Relaxed point defects in Ba4K4HfSn3Bi4O24 (I4mm)

Each is one defect in a periodic cell, named by the atoms that it adds and removes. Nearby atoms may have rearranged, and its site needn't be the most stable one. Unless it was free, the lattice is the bulk crystal's, which may come from another functional.

One Bi vacancy (Ba8Bi7Hf2K8O48Sn6), relaxed in r2SCAN:
79
Lattice="4.1545 -4.1545 8.3406 0 0 16.6811 -8.309 -8.309 0" pbc="T T T"
Ba -6.233 -6.233 2.073
O -4.154 -4.154 2.104
Ba -2.076 -2.076 2.073
O 0 0 2.12
O -6.22 -8.283 4.099
O -4.154 -6.236 4.072
O -2.073 -4.155 4.072
O -0.026 -2.089 4.099
Sn -4.153 -8.25 4.225
Bi -4.154 -4.154 4.227
Sn -0.059 -4.156 4.225
Bi 0 0 4.21
K 2.233 -2.233 6.088
O -4.11 -8.258 6.249
O -0.051 -4.199 6.249
K -2.05 -6.259 6.276
K -6.246 -6.246 6.282
O -4.154 -4.154 6.274
K -2.063 -2.063 6.282
O 0 0 6.255
Sn 0 0 8.225
Bi -4.151 -8.305 8.293
Hf -4.154 -4.154 8.328
Bi -0.004 -4.158 8.293
O -4.142 -10.388 8.427
O -6.228 -8.298 8.405
O -4.141 -6.218 8.424
O -2.091 -4.168 8.424
O 2.079 -4.167 8.427
O -0.011 -2.081 8.405
O -2.046 -8.298 8.467
O -0.011 -6.263 8.467
O 0 0 10.208
O -4.127 -8.315 10.428
Ba -2.084 -6.225 10.416
O -4.154 -4.154 10.424
O 0.006 -4.182 10.428
Ba -6.351 -6.351 10.546
Ba -1.958 -1.958 10.546
Ba 1.953 -1.953 10.544
O -4.128 -10.375 12.439
O -6.061 -8.31 12.401
O -2.082 -8.309 12.412
O -4.13 -6.236 12.412
O 0 -6.227 12.412
O -2.073 -4.179 12.412
O 2.066 -4.181 12.439
O 0.001 -2.248 12.401
Sn -4.095 -8.308 12.566
Bi -4.154 -4.154 12.56
Sn -0.001 -4.214 12.566
K -6.384 -6.384 14.419
K -1.925 -1.925 14.419
K 1.922 -1.922 14.429
O -4.104 -8.264 14.59
K -2.104 -6.204 14.617
O -4.154 -4.154 14.62
O -0.045 -4.205 14.59
O 0 0 14.718
Bi -4.15 -8.305 16.634
Sn -4.154 -4.154 16.634
Bi -0.004 -4.159 16.634
O -4.143 -10.383 16.746
O 2.074 -4.166 16.746
Hf 0 0 16.669
O -6.233 -8.296 16.767
O -2.064 -8.296 16.764
O -4.143 -6.2 16.807
O -0.013 -6.245 16.764
O -2.109 -4.166 16.807
O -0.013 -2.076 16.767
O -4.16 -8.281 18.768
Ba -2.07 -6.239 18.756
O -0.028 -4.149 18.768
Ba 2.201 -2.201 18.885
O -4.155 -10.216 20.741
O 1.907 -4.154 20.741
O -2.081 -8.285 20.752
O -0.024 -6.228 20.752
